Relaxed structures: P63/mmc WSe2(0001) on R-3m Bi2Se3(0001)

7 cells of WSe2(0001) on 4 of Bi2Se3(0001), with [1-540] along [1-210]; the film is strained by −5.0% and −5.0% in the plane and +3.5% along its normal. The learned potential PET-MAD placed the film on the substrate, for up to three pairs of terminations. DFT then relaxed up to 6 Å on each side of the interface, with the rest of the substrate held and the rest of the film rigid, and the same atoms of each slab alone.

The strained slab of P63/mmc WSe2(0001) alone (56 Se and 28 W atoms), relaxed in r2SCAN+rVV10:
84
Lattice="8.2951 0 0 -4.1476 7.1838 0 0 0 38.4" pbc="T T F"
Se 3.006 0.567 7.277
Se 5.968 1.593 7.277
Se 0.636 2.619 7.277
Se 3.598 3.646 7.277
Se -1.734 4.672 7.277
Se 1.228 5.698 7.277
Se 4.191 6.724 7.277
W 4.782 0.225 9.003
W -0.551 1.251 9.003
W 2.412 2.277 9.003
W 5.374 3.304 9.003
W 0.042 4.33 9.003
W 3.004 5.356 9.003
W -2.328 6.383 9.003
Se 3.006 0.567 10.732
Se 5.969 1.593 10.732
Se 0.636 2.619 10.732
Se 3.599 3.646 10.732
Se -1.734 4.672 10.732
Se 1.229 5.698 10.732
Se 4.191 6.724 10.732
Se 4.776 0.225 14.087
Se -0.557 1.252 14.087
Se 2.406 2.278 14.087
Se 5.368 3.304 14.087
Se 0.036 4.33 14.087
Se 2.998 5.357 14.087
Se -2.334 6.383 14.087
W 2.998 0.568 15.817
W 5.96 1.594 15.817
W 0.628 2.621 15.817
W 3.59 3.647 15.817
W -1.742 4.673 15.817
W 1.22 5.699 15.817
W 4.183 6.726 15.817
Se 4.776 0.226 17.548
Se -0.556 1.252 17.548
Se 2.406 2.279 17.548
Se 5.369 3.305 17.548
Se 0.036 4.331 17.548
Se 2.999 5.357 17.548
Se -2.334 6.384 17.548
Se 2.996 0.568 20.859
Se 5.959 1.594 20.859
Se 0.626 2.62 20.859
Se 3.589 3.647 20.859
Se -1.744 4.673 20.859
Se 1.219 5.699 20.859
Se 4.181 6.725 20.859
W 4.775 0.226 22.589
W -0.558 1.252 22.589
W 2.404 2.278 22.589
W 5.367 3.305 22.589
W 0.034 4.331 22.589
W 2.997 5.357 22.589
W -2.336 6.383 22.589
Se 2.998 0.568 24.319
Se 5.96 1.594 24.319
Se 0.628 2.62 24.319
Se 3.59 3.646 24.319
Se -1.742 4.672 24.319
Se 1.22 5.699 24.319
Se 4.183 6.725 24.319
Se 4.783 0.217 27.691
Se -0.549 1.243 27.691
Se 2.413 2.27 27.691
Se 5.376 3.296 27.691
Se 0.043 4.322 27.691
Se 3.006 5.348 27.691
Se -2.327 6.375 27.691
W 3.005 0.561 29.42
W 5.968 1.588 29.42
W 0.635 2.614 29.42
W 3.598 3.64 29.42
W -1.735 4.666 29.42
W 1.228 5.693 29.42
W 4.19 6.719 29.42
Se 4.787 0.219 31.154
Se -0.546 1.245 31.154
Se 2.417 2.271 31.154
Se 5.379 3.298 31.154
Se 0.046 4.324 31.154
Se 3.009 5.35 31.154
Se -2.324 6.376 31.154
